Relaxed point defects in TiFe (Pm-3m)

Each is one defect in a periodic cell, named by the atoms that it adds and removes. Nearby atoms may have rearranged, and its site needn't be the most stable one. Unless it was free, the lattice is the bulk crystal's, which may come from another functional.

He in place of one Fe atom (Fe31HeTi32), relaxed in r2SCAN:
64
Lattice="5.8757 -5.8757 -5.8757 5.8757 5.8757 -5.8757 5.8757 5.8757 5.8757" pbc="T T T"
Ti 8.819 0.003 -8.813
Fe 7.349 -1.465 -7.344
Fe 7.349 1.471 -7.343
Fe 10.285 1.471 -7.342
Ti 5.895 -2.951 -5.858
Ti 5.881 0.001 -5.873
Ti 8.817 0.001 -5.873
Ti 5.881 2.941 -5.873
Ti 8.817 2.941 -5.873
Ti 11.756 2.939 -5.875
Fe 4.409 -1.465 -4.405
Fe 7.348 -1.43 -4.405
Fe 4.411 1.471 -4.405
Fe 7.349 1.471 -4.405
Fe 10.286 1.471 -4.405
Fe 4.409 4.408 -4.405
Fe 7.349 4.372 -4.405
Fe 10.288 4.408 -4.405
Fe 13.224 4.409 -4.405
Ti 5.895 -2.951 -2.952
Ti 5.895 5.894 -2.952
Ti 8.802 5.894 -2.952
Ti 2.943 -2.937 -2.937
Ti 2.941 0.003 -2.935
Ti 5.881 0.001 -2.937
Ti 8.816 0.001 -2.937
Ti 2.941 2.939 -2.935
Ti 5.88 2.941 -2.937
Ti 8.817 2.941 -2.937
Ti 11.756 2.939 -2.935
Ti 11.754 5.879 -2.937
Fe 1.473 -1.468 -1.469
Fe 4.411 -1.467 -1.467
Fe 7.348 -1.465 -1.466
Fe 4.412 1.471 -1.469
Fe 7.349 1.471 -1.468
Fe 10.285 1.471 -1.469
Fe 4.411 4.409 -1.468
Fe 7.349 4.408 -1.466
Fe 10.286 4.409 -1.468
Fe 10.288 7.347 -1.466
Fe 7.348 7.347 -1.431
Ti 0.02 0.018 0.017
Ti 2.926 0.018 0.017
Ti 5.879 0.003 0.002
Ti 8.819 0.003 0.002
Ti 2.926 2.925 0.017
Ti 5.879 2.939 0.002
Ti 8.819 2.939 0.002
Ti 5.881 5.879 0
Ti 8.817 5.879 0
Ti 8.816 8.815 0
He 1.473 1.47 1.47
Fe 4.448 1.471 1.47
Fe 7.349 1.471 1.47
Fe 10.25 1.471 1.47
Fe 4.412 4.41 1.47
Fe 7.349 4.409 1.47
Fe 7.348 7.347 1.47
Ti 2.926 2.924 2.924
Ti 5.879 2.939 2.938
Ti 5.881 5.879 2.94
Fe 4.411 4.409 4.408
Fe 7.348 7.347 4.371
